Relaxed structures from a DFT study of perovskite SrTiO3 with 2 Nb for Ti and 1 Sr vacancy in 4 formula units; lowest arrangement found, stress-free

They can include metastable forms, forms that only their symmetry keeps from distorting, and reference structures, such as a clean host or a free molecule. Many lattices were held, and may come from another functional. Learned potentials proposed many of the starting structures, and made any amorphous part.

A crystal, started in the perovskite structure (2 Nb, 12 O, 3 Sr and 2 Ti atoms), loosely relaxed in PBEsol with the lattice free:
19
Lattice="3.8981 3.8873 0.0105 3.9222 -3.9113 -0.0045 -0.0059 -0.0148 -7.9441" pbc="T T T"
Sr 3.917 -3.911 -7.928
Sr 3.888 0.006 -7.898
O 5.879 -0.044 -6.238
O 3.894 -1.994 -6.069
O 3.869 1.928 -6.104
Nb 1.954 -1.963 -5.906
O 1.829 -0.019 -5.89
Ti 5.874 -1.949 -5.804
O 5.884 -1.822 -4.035
O 5.837 1.721 -4.002
Sr 0.028 0.014 -3.93
O 2.051 -0.025 -2.165
O 3.91 -2.195 -2.011
Nb 1.967 -1.917 -2.022
O 3.893 2.111 -1.969
Ti 5.866 -1.926 -1.922
O 5.74 -0.038 -1.77
O 1.933 1.74 -0.102
O 1.982 -1.781 -0.045

A crystal, started in the perovskite structure (2 Nb, 12 O, 3 Sr and 2 Ti atoms), loosely relaxed in PBEsol with the lattice free:
19
Lattice="3.8814 3.916 0.0055 3.8839 -3.9185 -0.0065 0.0011 -0.012 -7.9084" pbc="T T T"
O 3.902 -2.438 -5.966
Nb 1.97 -1.895 -5.971
Nb 5.812 -1.903 -5.967
O 3.901 2.334 -5.95
O 2.301 -0.035 -5.873
O 5.507 -0.037 -5.861
O 1.956 1.903 -3.997
O 5.857 1.914 -3.997
Sr 3.887 -3.904 -3.837
Sr 3.883 0.028 -3.716
O 3.91 -2.012 -2.072
O 5.916 -0.049 -2.057
O 3.908 1.946 -2.07
O 1.89 -0.046 -2.046
Ti 1.919 -1.904 -1.915
Ti 5.803 -1.905 -1.91
Sr 3.877 -3.885 -0.172
O 1.957 1.932 -0.01
O 5.85 1.916 -0.011

A crystal, started in the perovskite structure (Nb2Sr3Ti2O12), relaxed in PBEsol with the lattice free:
{"group": "C2", "cell": {"a": 7.788, "b": 7.898, "c": 7.847, "beta": 90.01}, "sites": [["Nb", "4c", 0.2497, 0.7444, 0.7376], ["O", "4c", 0.001, 0.2678, 0.7353], ["O", "4c", 0.0013, 0.7503, 0.2188], ["O", "4c", 0.2258, 0.2538, 0.998], ["O", "4c", 0.2282, 0.7521, 0.4969], ["O", "4c", 0.2465, 0.5041, 0.7587], ["O", "4c", 0.247, 0.5063, 0.2405], ["Sr", "2a", 0, 0.4945, 0], ["Sr", "2a", 0, 0.9958, 0], ["Sr", "2b", 0, 0.4954, 0.5], ["Ti", "4c", 0.2498, 0.242, 0.7543]]}

A crystal, started in the perovskite structure (Nb2Sr3Ti2O12), relaxed in r2SCAN+rVV10 with the lattice free:
{"group": "C2", "cell": {"a": 7.804, "b": 7.892, "c": 7.868, "beta": 90.0}, "sites": [["Nb", "4c", 0.2498, 0.7449, 0.7365], ["O", "4c", 0.0009, 0.266, 0.7384], ["O", "4c", 0.0013, 0.7496, 0.2222], ["O", "4c", 0.2295, 0.2537, 0.9976], ["O", "4c", 0.231, 0.7527, 0.4969], ["O", "4c", 0.2459, 0.504, 0.7582], ["O", "4c", 0.2465, 0.5061, 0.2409], ["Sr", "2a", 0, 0.4955, 0], ["Sr", "2a", 0, 0.9965, 0], ["Sr", "2b", 0, 0.4959, 0.5], ["Ti", "4c", 0.2499, 0.7427, 0.2453]]}

A crystal, started in the perovskite structure (Nb2Sr3Ti2O12), relaxed in LDA with the lattice free:
{"group": "C2", "cell": {"a": 7.726, "b": 7.818, "c": 7.773, "beta": 90.02}, "sites": [["Nb", "4c", 0.2493, 0.7468, 0.7392], ["O", "4c", 0.0016, 0.2641, 0.7314], ["O", "4c", 0.0016, 0.7519, 0.2142], ["O", "4c", 0.2217, 0.2518, 0.9985], ["O", "4c", 0.2234, 0.7506, 0.4962], ["O", "4c", 0.2436, 0.5022, 0.7593], ["O", "4c", 0.244, 0.5051, 0.2403], ["Sr", "2a", 0, 0.4959, 0], ["Sr", "2a", 0, 0.9991, 0], ["Sr", "2b", 0, 0.4968, 0.5], ["Ti", "4c", 0.2499, 0.2453, 0.7524]]}
